Relaxed point defects in NaLi2Ge3SeS5 (P-1)

Each is one defect in a periodic cell, named by the atoms that it adds and removes. Nearby atoms may have rearranged, and its site needn't be the most stable one. Unless it was free, the lattice is the bulk crystal's, which may come from another functional.

Na in place of one S atom (Ge18Li12Na7S29Se6, charge +1), relaxed in r2SCAN:
72
Lattice="-0.5751 -5.5707 -10.0083 -9.9842 -8.0156 0.0146 -10.2679 8.2792 0.0029" pbc="T T T"
Na -14.071 -5.478 -9.915
Ge -17.183 -3.408 -9.053
S -9.578 -7.402 -9.029
Ge -3.805 -3.759 -8.999
Se -14.955 -2.902 -9.024
S -13.213 0.711 -8.977
Se -11.585 -11.008 -8.932
S -16.478 -7.263 -8.907
Ge -10.627 -3.67 -8.924
Se -8.407 -3.04 -8.94
Li -13.25 -8.815 -8.594
Ge -4.128 -5.923 -7.973
Ge -17.632 -5.535 -7.953
Li -15.903 -0.569 -7.953
Ge -10.859 -5.873 -7.932
Li -8.93 -0.622 -7.933
S -6.204 -6.364 -7.581
S -4.99 -2.476 -7.563
S -18.176 -1.97 -7.6
S -9.698 1.836 -7.614
S -12.808 -6.715 -7.479
S -11.809 -2.436 -7.448
Li -11.077 3.716 -6.852
Na -10.491 -9.288 -6.827
Li -7.317 -3.724 -6.552
Li -14.292 -3.354 -6.491
S -3.016 -5.403 -6.062
S -9.823 -5.312 -5.969
S -16.66 -4.99 -5.956
Ge -17.945 -3.127 -5.634
S -8.002 -1.231 -5.58
Ge -11.13 -3.466 -5.527
Ge -4.176 -3.422 -5.546
S -14.822 -1.089 -5.548
Na -5.356 -6.728 -4.977
Na -8.887 1.491 -4.97
Na -12.359 -6.562 -4.854
S -9.961 4.611 -4.855
Ge -2.627 -1.765 -4.48
S -5.951 -4.054 -4.424
S -12.902 -3.957 -4.368
Ge -9.703 -1.85 -4.399
Ge -16.513 -1.686 -4.322
S -4.384 -0.278 -3.89
S -11.084 -0.078 -3.894
S -17.895 0.063 -3.816
Li -6.52 -1.821 -3.374
Li -13.46 -1.416 -3.354
Li -20.199 -1.512 -3.035
S -11.172 -7.271 -2.463
S -2.364 -3.109 -2.498
S -9.009 -2.919 -2.493
S -15.769 -2.744 -2.438
S -14.65 1.07 -2.392
S -7.928 1.056 -2.432
Li -4.714 -4.649 -2.264
Li -11.986 -4.778 -2.053
Ge -3.264 0.235 -1.984
Ge -9.951 0.444 -1.967
Ge -16.711 0.603 -1.93
Li -8.46 3.198 -1.385
Se -12.425 -2.405 -0.993
Ge -10.205 -1.751 -0.97
S -4.273 2.033 -1.012
S -7.583 -6.006 -0.941
Se -5.7 -2.631 -0.858
Ge -3.518 -1.934 -0.946
Ge -17.001 -1.585 -0.913
S -11.116 2.089 -0.916
Se -9.175 5.629 -0.863
Na -9.944 -7.996 -0.051
Na -6.744 0.015 -0.045

Na in place of one S atom (Ge18Li12Na7S29Se6, charge +3), loosely relaxed in r2SCAN:
72
Lattice="-0.5751 -5.5707 -10.0083 -9.9842 -8.0156 0.0146 -10.2679 8.2792 0.0029" pbc="T T T"
Na -7.39 -5.463 -9.991
Na -14.135 -5.521 -9.944
Se -8.437 -2.894 -9.169
S -9.671 -7.374 -9.099
Ge -3.686 -3.731 -9.12
Ge -10.628 -3.594 -9.064
Ge -17.266 -3.463 -9.005
Se -15.048 -2.874 -9.038
Se -11.519 -10.977 -8.919
S -16.498 -7.333 -8.945
S -13.33 0.563 -8.843
Li -12.782 -8.674 -8.551
Ge -10.916 -5.782 -8.064
Ge -4.076 -5.89 -8.032
Ge -17.628 -5.624 -7.963
Li -9.09 -0.584 -8.001
Li -15.539 -0.583 -7.947
S -4.961 -2.511 -7.65
S -12.919 -6.451 -7.584
S -9.726 1.881 -7.624
S -11.804 -2.417 -7.519
S -18.497 -2.251 -7.508
S -6.158 -6.177 -7.447
Li -7.567 -3.506 -6.841
Li -10.82 3.969 -6.809
Na -8.262 -7.795 -6.623
Li -14.254 -3.515 -6.544
S -2.867 -5.409 -6.156
S -9.782 -5.265 -6.128
S -16.598 -5.108 -5.99
Ge -4.027 -3.522 -5.898
Ge -11.158 -3.478 -5.602
S -8.02 -1.284 -5.64
Ge -17.945 -3.315 -5.547
S -14.809 -1.171 -5.548
Na -12.3 -6.696 -4.985
Na -8.921 1.45 -5.016
Na -15.354 1.523 -4.905
Ge -9.746 -1.874 -4.466
S -9.814 4.284 -4.505
S -12.883 -4.067 -4.433
Ge -16.509 -1.79 -4.343
S -5.576 -3.778 -4.216
S -11.132 -0.109 -3.98
Ge -3.762 -2.389 -3.895
S -17.874 -0.007 -3.857
S -4.447 -0.269 -3.784
Li -13.435 -1.517 -3.356
Li -6.939 -1.282 -3.221
Li -20.132 -1.543 -3.064
S -11.114 -7.376 -2.577
S -9.019 -2.905 -2.553
S -7.969 0.975 -2.471
S -15.865 -2.847 -2.429
S -14.634 0.976 -2.368
S -12.691 5.109 -2.307
Li -11.901 -4.77 -2.176
Ge -10.03 0.433 -2.043
Ge -3.156 0.208 -1.939
Ge -16.705 0.533 -1.926
Li -8.642 3.368 -1.857
Li -15.015 3.347 -1.595
Ge -10.272 -1.759 -1.058
S -4.184 2.034 -1.084
S -7.523 -5.993 -0.992
Se -12.457 -2.484 -1.016
S -11.169 2.115 -1.038
Ge -17.064 -1.647 -0.913
Se -5.784 -2.517 -0.827
Ge -3.582 -1.91 -0.792
Se -9.276 5.702 -0.814
Na -9.759 -7.808 -0.13

Na in place of one S atom (Ge18Li12Na7S29Se6, charge -1), loosely relaxed in r2SCAN:
72
Lattice="-0.5751 -5.5707 -10.0083 -9.9842 -8.0156 0.0146 -10.2679 8.2792 0.0029" pbc="T T T"
Na -10.894 2.658 -9.984
Na -14.331 -5.77 -9.877
Na -7.542 -5.502 -9.898
Ge -10.803 -3.168 -9.277
S -9.821 -7.254 -9.083
Se -11.582 -11.011 -9.033
S -16.496 -7.404 -8.963
Ge -3.788 -3.677 -9.008
Ge -17.206 -3.516 -9.001
Se -14.974 -2.893 -9.005
Se -8.422 -2.836 -9.043
S -13.18 0.742 -9.021
Li -12.099 -8.409 -8.425
Ge -10.897 -5.427 -8.182
Ge -4.088 -5.871 -8.007
Ge -17.61 -5.694 -7.977
Li -15.63 -0.631 -7.82
Li -9.234 -0.764 -7.706
S -6.102 -6.513 -7.591
S -12.912 -6.132 -7.568
S -9.685 1.812 -7.599
S -5.052 -2.536 -7.506
S -18.357 -2.248 -7.522
S -11.683 -2.289 -7.263
Li -7.523 -3.573 -6.668
Li -13.866 -3.821 -6.632
Li -0.741 -3.751 -6.602
S -9.663 -5.237 -6.223
S -2.984 -5.32 -6.055
S -16.499 -5.184 -6.049
S -11.263 -9.415 -5.582
Ge -4.42 -3.588 -5.582
Ge -17.85 -3.392 -5.585
S -7.88 -1.24 -5.58
Ge -10.937 -3.519 -5.524
S -14.686 -1.284 -5.468
Na -11.881 -6.744 -5.083
Na -15.501 1.398 -5
Na -8.821 1.375 -4.975
S -6.174 -4.255 -4.51
S -9.627 4.066 -4.497
Ge -3.015 -1.952 -4.445
Ge -9.587 -1.91 -4.393
S -12.658 -4.149 -4.325
Ge -16.444 -1.854 -4.348
S -11.071 -0.252 -4.111
S -4.315 -0.142 -3.919
S -17.787 -0.038 -3.892
Li -13.112 -1.797 -3.483
Li -20.151 -1.569 -3.399
Li -6.846 -1.268 -3.169
S -2.284 -2.963 -2.487
S -11.101 -7.169 -2.406
S -15.868 -2.926 -2.402
S -8.983 -2.805 -2.411
S -8.026 0.929 -2.396
S -14.66 1.105 -2.366
Li -5.594 -4.746 -2.183
Ge -10.286 0.815 -2.127
Li -11.597 -4.673 -2.034
Ge -3.186 0.371 -1.996
Ge -16.709 0.49 -1.945
Li -7.986 3.256 -1.631
Na -12.514 2.733 -1.343
Ge -10.311 -1.451 -1.104
S -7.541 -6.057 -0.964
Se -5.714 -2.48 -0.959
Se -12.433 -2.449 -0.975
Ge -3.529 -1.797 -0.962
S -4.347 2.026 -0.974
Se -9.27 5.674 -0.991
Ge -17.069 -1.693 -0.919

Na in place of one S atom (Ge18Li12Na7S29Se6, charge +2, atomic moments summing to 0.7 μB), relaxed in r2SCAN:
72
Lattice="-0.5751 -5.5707 -10.0083 -9.9842 -8.0156 0.0146 -10.2679 8.2792 0.0029" pbc="T T T"
Na -7.436 -5.522 -9.979
Ge -3.784 -3.687 -9.167
S -9.717 -7.433 -9.085
Se -8.448 -2.967 -9.109
S -16.467 -7.278 -8.962
Ge -10.634 -3.674 -9.031
Ge -17.294 -3.435 -8.999
Se -15.074 -2.858 -9.039
Se -11.595 -10.956 -8.89
S -13.404 0.608 -8.775
Li -13.117 -8.72 -8.557
Ge -10.988 -5.862 -8.045
Ge -4.108 -5.814 -7.979
Ge -17.616 -5.597 -7.957
Li -15.544 -0.554 -7.976
Li -9.055 -0.63 -7.987
S -5.064 -2.363 -7.867
S -13.019 -6.47 -7.613
S -9.695 1.853 -7.606
S -11.813 -2.461 -7.518
S -18.526 -2.24 -7.492
S -6.215 -6.052 -7.411
Li -7.149 -3.495 -6.847
Li -10.85 3.892 -6.802
Na -8.221 -7.766 -6.632
Li -14.299 -3.469 -6.543
S -13.09 2.83 -6.177
S -9.914 -5.402 -6.079
Ge -3.628 -3.236 -6.143
S -16.59 -5.069 -5.98
Ge -11.168 -3.521 -5.604
S -8.003 -1.334 -5.626
S -14.86 -1.093 -5.559
Ge -17.966 -3.296 -5.528
Na -12.375 -6.715 -4.985
Na -8.871 1.405 -5.008
Na -5.076 -6.557 -4.9
Ge -9.727 -1.937 -4.464
S -9.828 4.258 -4.504
S -12.922 -4.042 -4.438
S -5.293 -3.624 -4.406
Ge -16.539 -1.739 -4.341
S -11.106 -0.158 -3.99
Ge -3.461 -2.346 -3.917
S -17.921 0.02 -3.838
S -4.449 -0.278 -3.746
Li -13.431 -1.542 -3.411
Li -6.78 -1.478 -3.269
Li -10.254 6.389 -3.013
S -11.126 -7.416 -2.559
S -9.038 -2.992 -2.55
S -7.949 0.915 -2.463
S -15.845 -2.788 -2.441
S -14.687 1.053 -2.372
Li -11.958 -4.788 -2.198
S -12.671 5.044 -2.082
Ge -10.005 0.365 -2.044
Ge -3.188 0.201 -1.937
Ge -16.749 0.58 -1.922
Li -8.599 3.274 -1.725
Li -14.864 3.472 -1.673
S -4.198 2.055 -1.164
Ge -10.279 -1.821 -1.06
Se -12.483 -2.483 -1.041
S -11.15 2.041 -1.027
S -7.615 -6.007 -0.946
Ge -17.058 -1.612 -0.917
Se -5.815 -2.536 -0.778
Se -9.244 5.668 -0.792
Ge -3.616 -1.894 -0.741
Na -9.83 -7.84 -0.078
Na -13.541 0.1 0.009

Li in place of one Ge atom (Ge17Li13Na6S30Se6, charge +1), relaxed in r2SCAN:
72
Lattice="-0.5751 -5.5707 -10.0083 -9.9842 -8.0156 0.0146 -10.2679 8.2792 0.0029" pbc="T T T"
Na -7.379 -5.48 -9.974
Se -15.502 -2.122 -9.256
Se -11.52 -11.046 -9.217
Ge -3.729 -3.669 -9.173
S -9.603 -7.499 -9.098
Se -8.425 -2.913 -9.147
S -16.36 -7.137 -9.039
Ge -10.578 -3.71 -9.031
Ge -17.592 -3.302 -9.02
S -13.26 0.713 -8.813
Li -12.598 -8.873 -8.078
Li -9.131 -0.537 -8.14
Ge -10.822 -5.903 -8.035
Ge -4.064 -5.767 -8.016
Ge -17.51 -5.513 -7.995
S -12.894 -6.413 -7.659
S -4.883 -2.396 -7.695
S -9.575 1.957 -7.603
S -6.153 -6.158 -7.502
S -11.847 -2.586 -7.497
Li -15.751 -0.246 -7.509
S -8.418 -10.47 -7.399
Li -7.172 -3.529 -6.823
Li -0.632 -3.886 -6.708
S -2.832 -5.303 -6.18
Li -14.107 -3.544 -6.238
S -9.751 -5.412 -6.082
S -16.416 -4.916 -6.091
Ge -3.751 -3.236 -5.918
S -8.069 -1.302 -5.771
Ge -11.079 -3.629 -5.595
S -2.017 -1.915 -5.647
Ge -17.889 -3.238 -5.503
S -14.686 -1.14 -5.507
Na -12.342 -6.993 -5.031
Na -8.789 1.404 -5.018
Na -5.156 -6.503 -4.891
Ge -9.707 -1.954 -4.493
S -5.302 -3.518 -4.387
Ge -16.473 -1.624 -4.351
S -9.583 4.069 -4.361
S -12.763 -4.201 -4.34
S -11.087 -0.196 -3.979
S -17.767 0.204 -3.945
Li -6.681 -1.263 -3.769
S -4.688 0.09 -3.829
Li -3.432 -1.946 -3.736
Li -13.259 -1.843 -3.381
Li -10.66 6.196 -3.219
S -8.929 -2.96 -2.588
S -11.338 -7.474 -2.458
S -15.797 -2.689 -2.459
S -7.919 0.849 -2.459
Li -4.241 -4.585 -2.439
S -14.704 1.253 -2.253
S -12.511 5.003 -2.105
Li -11.72 -4.949 -2.015
Ge -9.978 0.314 -2.031
Ge -3.489 0.276 -2.043
Ge -16.774 0.69 -1.951
Li -8.562 3.305 -1.894
S -7.857 -6.039 -0.96
Se -12.392 -2.565 -0.976
Ge -10.206 -1.868 -1.04
Ge -17.036 -1.513 -0.964
S -11.133 1.981 -1.006
S -4.409 2.05 -0.996
Se -9.191 5.694 -0.874
Ge -3.401 -1.945 -0.842
Se -5.562 -3.122 -0.637
Na -13.408 0.013 -0.102
Na -10.317 8.208 -0.038

Li in place of one Ge atom (Ge17Li13Na6S30Se6, charge +3), relaxed in r2SCAN:
72
Lattice="-0.5751 -5.5707 -10.0083 -9.9842 -8.0156 0.0146 -10.2679 8.2792 0.0029" pbc="T T T"
Na -20.604 -5.16 -9.915
S -2.867 -6.799 -9.371
Se -8.565 -2.296 -9.288
Se -15.148 -2.75 -9.21
S -16.204 -7.411 -9.064
Ge -17.271 -3.611 -9.099
Ge -10.67 -3.473 -9.068
Se -11.76 -10.988 -8.97
S -9.667 -7.4 -8.997
Ge -4.091 -3.275 -8.755
Li -12.191 -8.491 -8.314
Ge -17.495 -5.813 -8.079
Ge -10.72 -5.676 -8.017
Ge -4.281 -5.547 -7.966
Li -16.099 -0.591 -7.901
S -12.807 -6.111 -7.675
S -9.574 1.659 -7.714
S -6.261 -6.343 -7.63
S -18.507 -2.399 -7.63
S -11.762 -2.289 -7.476
Li -9.563 -0.761 -7.435
S -5.161 -2.251 -7.058
Li -14.229 -3.538 -6.732
Li -0.877 -3.77 -6.611
Li -7.375 -3.824 -6.201
S -16.438 -5.209 -6.146
S -9.708 -5.135 -6.055
S -3.086 -5.276 -5.995
Ge -17.835 -3.446 -5.729
S -14.789 -1.158 -5.71
S -11.279 -9.428 -5.621
S -8.106 -1.427 -5.55
Ge -11.201 -3.453 -5.545
Ge -4.407 -3.529 -5.33
Na -12.028 -6.68 -5.156
Na -8.78 1.316 -5.057
Na -5.335 -6.839 -5.041
S -12.995 -4.092 -4.524
Ge -16.456 -1.858 -4.535
S -9.539 4.014 -4.489
Ge -9.829 -1.903 -4.307
S -6.091 -4.251 -4.172
Ge -2.758 -2.104 -4.218
S -17.929 -0.194 -3.934
S -11.112 -0.067 -3.894
Li -20.087 -1.623 -3.748
Li -13.464 -1.48 -3.37
Li -6.934 -1.944 -3.317
S -3.28 -0.181 -2.85
S -11.36 -7.439 -2.636
S -15.761 -2.997 -2.636
Li -7.95 3.381 -2.645
S -14.757 0.829 -2.454
S -9.11 -2.958 -2.426
S -7.911 0.958 -2.428
S -12.243 5.084 -2.353
Li -12.636 -4.565 -2.107
Ge -16.814 0.343 -2.033
Ge -9.975 0.473 -1.975
Li -5.082 -4.978 -1.873
Ge -3.408 -1.901 -1.185
Se -5.602 -2.401 -1.056
S -7.652 -6.239 -1.049
Ge -16.793 -1.865 -0.969
S -11.222 2.105 -0.99
Se -12.473 -2.339 -0.894
Ge -10.274 -1.701 -0.95
Se -8.887 4.922 -0.751
S -4.451 2.319 -0.714
Li -2.394 1.014 -0.634
Na -6.43 0.293 -0.188
Na -13.46 0.249 -0.047

Li in place of one Ge atom (Ge17Li13Na6S30Se6, charge -1), relaxed in r2SCAN:
72
Lattice="-0.5751 -5.5707 -10.0083 -9.9842 -8.0156 0.0146 -10.2679 8.2792 0.0029" pbc="T T T"
Se -11.478 -11.01 -9.219
Ge -3.691 -3.651 -9.205
S -9.659 -7.479 -9.051
Se -8.354 -2.933 -9.103
S -16.456 -7.286 -8.988
Ge -10.527 -3.672 -9.007
Ge -17.31 -3.425 -8.987
Se -15.107 -2.796 -9.01
S -13.359 0.7 -8.855
Ge -4.08 -5.757 -8.053
Li -15.702 -0.369 -8.058
Li -12.605 -8.871 -8.022
Ge -10.852 -5.862 -8.007
Ge -17.597 -5.597 -7.97
Li -8.999 -0.588 -8.03
S -4.84 -2.386 -7.707
S -12.916 -6.395 -7.646
S -9.669 1.867 -7.584
S -6.159 -6.09 -7.487
S -11.743 -2.475 -7.505
S -18.539 -2.261 -7.459
Li -0.589 -3.904 -6.768
Li -7.045 -3.564 -6.748
Li -14.248 -3.448 -6.563
S -2.786 -5.31 -6.249
S -9.809 -5.378 -6.04
S -16.504 -5.075 -6.014
Ge -3.732 -3.274 -5.924
Ge -11.116 -3.563 -5.587
S -2.036 -1.913 -5.623
S -7.998 -1.336 -5.609
S -14.746 -1.072 -5.586
Ge -17.864 -3.291 -5.525
Na -12.388 -6.925 -5.028
Na -5.119 -6.553 -4.956
Na -8.793 1.384 -5.007
S -12.876 -4.088 -4.435
S -5.295 -3.611 -4.432
Ge -9.714 -1.951 -4.433
Ge -16.469 -1.642 -4.397
S -9.615 4.099 -4.399
S -11.089 -0.173 -3.951
S -17.779 0.159 -3.917
S -4.662 0.096 -3.806
Li -3.56 -1.999 -3.731
Li -13.358 -1.719 -3.406
Li -6.54 -1.435 -3.351
Li -10.728 6.205 -3.185
S -11.232 -7.368 -2.557
S -9.056 -3.004 -2.513
S -15.794 -2.729 -2.495
S -7.947 0.917 -2.438
S -14.641 1.165 -2.371
Li -11.893 -4.876 -2.067
Ge -3.364 0.285 -2.064
S -12.624 5.028 -2.093
Li -4.432 -4.586 -2.014
Ge -9.985 0.348 -1.997
Ge -16.699 0.63 -1.964
Li -8.67 3.333 -1.972
S -4.272 2.142 -1.077
Se -12.474 -2.466 -0.953
Ge -10.27 -1.83 -0.991
Ge -17.022 -1.568 -0.969
S -11.103 2.042 -0.976
S -7.649 -6.054 -0.923
Ge -3.557 -1.878 -0.884
Se -9.204 5.69 -0.9
Se -5.784 -2.54 -0.834
Na -9.945 -8.01 -0.107
Na -6.763 0.047 -0.009
Na -13.49 0.178 -0.004

Li in place of one Ge atom (Ge17Li13Na6S30Se6, charge -3), relaxed in r2SCAN:
72
Lattice="-0.5751 -5.5707 -10.0083 -9.9842 -8.0156 0.0146 -10.2679 8.2792 0.0029" pbc="T T T"
Na -11.184 2.46 -9.892
S -9.639 -7.415 -9.055
Ge -17.209 -3.421 -9.068
Se -8.351 -2.997 -9.096
Se -11.578 -11.03 -9.028
S -16.408 -7.331 -9.041
Ge -10.542 -3.654 -9.033
Ge -3.817 -3.691 -8.997
Se -14.996 -2.837 -9.025
S -13.185 0.679 -8.581
Li -5.536 -8.533 -8.41
Ge -17.557 -5.615 -8.071
Ge -10.881 -5.831 -8.019
Li -9.025 -0.648 -8.018
Ge -4.046 -5.87 -7.944
Li -12.453 -8.833 -7.843
S -9.604 1.81 -7.662
S -12.939 -6.346 -7.592
S -18.434 -2.25 -7.557
S -6.176 -6.215 -7.525
S -11.734 -2.427 -7.533
S -4.993 -2.432 -7.487
Li -7.288 -3.858 -6.746
Li -14.2 -3.499 -6.595
Li -0.873 -3.624 -6.528
S -9.787 -5.296 -6.076
S -16.451 -5.108 -6.112
S -3.004 -5.21 -5.971
S -8.044 -1.259 -5.725
S -11.348 -9.313 -5.647
Ge -11.114 -3.492 -5.599
Ge -17.839 -3.34 -5.642
Ge -4.377 -3.467 -5.523
S -14.721 -1.148 -5.546
Na -8.785 1.394 -5.085
Na -5.251 -6.761 -4.997
Na -12.177 -6.746 -4.873
Ge -9.699 -1.86 -4.481
S -9.601 4.088 -4.53
S -6.15 -4.117 -4.419
S -12.862 -4.05 -4.45
Ge -16.458 -1.76 -4.421
Ge -2.99 -1.934 -4.31
S -11.083 -0.09 -3.964
S -17.833 0.004 -3.923
S -4.373 -0.229 -3.775
Li -13.367 -1.7 -3.415
Li -10.176 -9.556 -3.221
Li -6.433 -1.905 -3.078
S -2.148 -3.009 -2.608
S -8.949 -2.853 -2.576
S -15.831 -2.849 -2.498
S -7.931 1.078 -2.497
S -11.108 -7.256 -2.397
S -14.674 1.055 -2.389
Li -8.739 3.438 -2.211
Li -5.296 -4.688 -2.022
Ge -9.941 0.441 -2.035
Ge -16.73 0.517 -1.985
Li -11.942 -5.038 -1.704
Ge -3.16 -0.028 -1.696
S -7.532 -6.024 -1.02
Se -12.373 -2.44 -0.996
Ge -17.037 -1.668 -0.974
Ge -10.184 -1.747 -1.024
S -11.126 2.085 -0.998
S -4.258 2.107 -0.96
Se -9.227 5.63 -0.932
Se -5.845 -2.624 -0.763
Li -3.416 -2.451 -0.695
Na -6.494 0.061 -0.15
Na -13.479 0.127 -0.013

Li in place of one Ge atom (Ge17Li13Na6S30Se6, charge -2, atomic moments summing to 0.6 μB), loosely relaxed in r2SCAN:
72
Lattice="-0.5751 -5.5707 -10.0083 -9.9842 -8.0156 0.0146 -10.2679 8.2792 0.0029" pbc="T T T"
Na -11.174 2.445 -9.841
Se -11.637 -11.044 -9.1
S -16.388 -7.275 -9.052
Ge -17.259 -3.4 -9.056
Se -15.064 -2.705 -9.059
S -9.674 -7.431 -9.037
Ge -3.847 -3.773 -9.034
Ge -10.54 -3.629 -8.996
Se -8.359 -2.938 -9.035
S -13.13 0.665 -8.577
Li -5.418 -8.47 -8.418
Ge -10.872 -5.812 -7.991
Ge -17.544 -5.598 -8.048
Li -12.477 -8.835 -7.884
Ge -4.049 -5.917 -7.935
Li -9.032 -0.631 -7.94
S -12.931 -6.323 -7.587
S -9.583 1.82 -7.615
S -6.177 -6.283 -7.513
S -5.023 -2.497 -7.548
S -11.724 -2.414 -7.479
S -18.503 -2.255 -7.543
Li -7.33 -3.863 -6.702
Li -0.801 -3.639 -6.583
Li -14.184 -3.423 -6.587
S -16.422 -5.053 -6.119
S -9.763 -5.299 -6.047
S -3.003 -5.238 -5.998
S -11.313 -9.323 -5.706
Ge -11.094 -3.5 -5.556
Ge -4.38 -3.494 -5.577
Ge -17.827 -3.3 -5.624
S -8.002 -1.247 -5.626
S -14.696 -1.126 -5.526
Na -8.769 1.424 -5.029
Na -15.509 1.522 -4.98
Na -12.139 -6.769 -4.857
S -9.575 4.109 -4.503
S -12.845 -4.072 -4.423
S -6.138 -4.113 -4.428
Ge -2.96 -1.976 -4.41
Ge -9.689 -1.863 -4.424
Ge -16.451 -1.706 -4.412
S -4.387 -0.259 -3.922
S -11.088 -0.1 -3.942
S -17.824 0.062 -3.92
Li -13.357 -1.701 -3.399
Li -6.514 -1.748 -3.362
Li -10.159 -9.7 -3.23
S -12.423 5.114 -2.758
S -8.962 -2.854 -2.502
S -15.835 -2.794 -2.486
S -14.656 1.121 -2.384
S -7.958 1.061 -2.428
S -11.313 -7.498 -2.285
Li -8.708 3.451 -2.163
Li -5.174 -4.595 -2.123
Ge -9.982 0.44 -1.999
Ge -16.713 0.591 -1.988
Ge -3.471 -0.211 -1.773
Li -12.027 -5.153 -1.691
S -7.522 -5.931 -1.033
Se -12.435 -2.455 -0.978
Se -5.426 -2.189 -1.008
Ge -10.254 -1.752 -0.992
Ge -17.039 -1.6 -0.975
S -4.388 1.889 -0.977
S -11.14 2.103 -0.952
Se -9.216 5.66 -0.916
Li -13.361 5.435 -0.648
Na -6.683 0.124 -0.014
Na -13.484 0.181 -0.007

Li in place of one Se atom (Ge18Li13Na6S30Se5, charge +1), relaxed in r2SCAN:
72
Lattice="-0.5751 -5.5707 -10.0083 -9.9842 -8.0156 0.0146 -10.2679 8.2792 0.0029" pbc="T T T"
Na -14.124 -5.422 -9.959
Na -7.255 -5.406 -9.985
Na -11.077 2.338 -9.944
Ge -3.371 -3.523 -9.114
Se -15.198 -2.774 -9.099
Se -8.305 -2.831 -9.057
S -16.417 -7.303 -9.048
Ge -10.47 -3.571 -8.955
Ge -17.372 -3.487 -9.011
S -9.408 -7.297 -8.923
S -13.32 0.705 -8.93
Ge -4.099 -5.663 -8.07
Li -15.742 -0.309 -8.131
Ge -17.641 -5.685 -8.028
Ge -10.743 -5.749 -7.941
Li -9.287 -0.739 -7.769
Li -12.671 -8.734 -7.678
S -12.815 -6.271 -7.605
S -6.159 -6.195 -7.562
S -9.708 1.789 -7.566
S -18.685 -2.4 -7.499
S -4.723 -2.389 -7.524
S -11.653 -2.317 -7.458
Li -14.283 -3.398 -6.691
Li -7.362 -3.835 -6.632
Li -10.889 4.26 -6.338
S -2.93 -5.282 -6.066
S -16.503 -5.141 -6.111
S -9.736 -5.203 -5.956
S -14.856 -1.075 -5.707
S -11.191 -9.417 -5.613
Ge -4.264 -3.503 -5.59
Ge -17.887 -3.399 -5.592
Ge -11.131 -3.443 -5.536
S -8.073 -1.291 -5.547
Na -11.974 -6.712 -4.962
Na -5.28 -6.713 -5.027
Na -8.798 1.352 -4.963
S -13.003 -3.962 -4.559
Ge -16.526 -1.719 -4.479
S -6.02 -4.057 -4.429
Ge -2.903 -1.94 -4.366
Ge -9.737 -1.898 -4.311
S -9.539 3.984 -4.322
S -17.905 0.029 -3.951
S -4.237 -0.13 -3.905
S -11.167 -0.186 -3.773
Li -13.605 -1.361 -3.594
Li -20.036 -1.692 -3.406
Li -6.563 -1.701 -3.409
S -15.747 -2.724 -2.554
S -2.232 -2.958 -2.44
S -8.917 -2.915 -2.414
S -7.978 0.879 -2.367
S -14.705 1.033 -2.428
Li -12.903 -4.587 -2.274
S -11.184 -6.912 -2.23
Li -5.094 -4.785 -2.016
Ge -16.78 0.526 -2.019
Ge -10.025 0.383 -1.88
Ge -3.263 0.404 -1.901
Li -8.514 3.271 -1.861
Li -10.212 -4.929 -1.267
S -7.622 -6.015 -1.018
Ge -17.019 -1.646 -0.985
Se -9.195 5.624 -0.979
Se -5.696 -2.445 -0.949
Ge -3.494 -1.811 -0.934
S -4.438 2.022 -0.903
S -11.132 2.075 -0.88
Ge -10.088 -1.803 -0.795
Se -12 -3.058 -0.448

Li in place of one Se atom (Ge18Li13Na6S30Se5, charge +3), relaxed in r2SCAN:
72
Lattice="-0.5751 -5.5707 -10.0083 -9.9842 -8.0156 0.0146 -10.2679 8.2792 0.0029" pbc="T T T"
Na -14.211 -5.345 -9.984
Se -12.491 -9.184 -9.652
Ge -3.877 -3.355 -9.36
S -13.079 0.908 -9.205
S -16.41 -7.369 -9.094
Ge -17.376 -3.559 -9.088
Se -8.366 -2.9 -9.12
Se -15.224 -2.78 -9.121
Ge -10.546 -3.595 -9.009
S -9.474 -7.355 -8.915
Ge -3.83 -5.653 -8.21
Li -15.74 -0.332 -8.215
Ge -17.591 -5.736 -8.057
Ge -10.797 -5.738 -7.955
Li -9.191 -0.702 -8.005
Li -10.496 -9.428 -7.901
S -5.891 -6.077 -7.781
S -12.908 -6.124 -7.627
S -4.914 -2.309 -7.602
S -9.674 1.721 -7.626
S -18.724 -2.54 -7.531
S -11.749 -2.345 -7.541
Li -13.205 -8.449 -7.267
Li -14.244 -3.517 -6.696
Li -7.509 -3.624 -6.595
Li -10.583 3.735 -6.522
S -2.78 -5.133 -6.291
S -16.494 -5.199 -6.119
S -9.772 -5.194 -5.999
S -14.879 -1.115 -5.805
Ge -4.254 -3.465 -5.716
S -11.195 -9.156 -5.598
Ge -17.87 -3.455 -5.576
Ge -11.174 -3.419 -5.615
S -8.058 -1.322 -5.49
Na -5.227 -6.74 -5.118
Na -12.022 -6.555 -4.896
Na -8.786 1.291 -4.949
S -5.959 -4.104 -4.566
Ge -2.918 -1.88 -4.472
Ge -16.519 -1.735 -4.522
S -12.918 -3.911 -4.41
Ge -9.795 -1.92 -4.355
S -9.558 3.93 -4.348
S -4.336 -0.129 -4.055
S -17.894 0.003 -3.999
S -11.277 -0.249 -3.812
Li -13.651 -1.397 -3.684
Li -6.516 -1.809 -3.48
Li -20.026 -1.73 -3.408
S -2.26 -2.907 -2.569
S -15.726 -2.766 -2.626
S -9.317 -3.174 -2.454
S -14.687 0.989 -2.495
Li -11.593 -4.492 -2.393
S -8.187 0.631 -2.277
S -11.302 -6.862 -2.164
Ge -16.763 0.487 -2.065
Ge -3.367 0.465 -2.054
Li -4.93 -4.899 -1.853
Ge -10.263 0.244 -1.871
Li -8.577 3.171 -1.888
Ge -16.997 -1.699 -1.059
Ge -3.541 -1.744 -1.093
S -4.693 2.051 -1.116
S -7.663 -6.121 -1.047
Se -5.694 -2.524 -0.986
Se -9.179 5.579 -1.002
S -11.277 1.978 -0.893
Ge -10.249 -2.053 -0.741
Na -20.16 0.095 -0.141
Na -6.732 0.089 -0.027
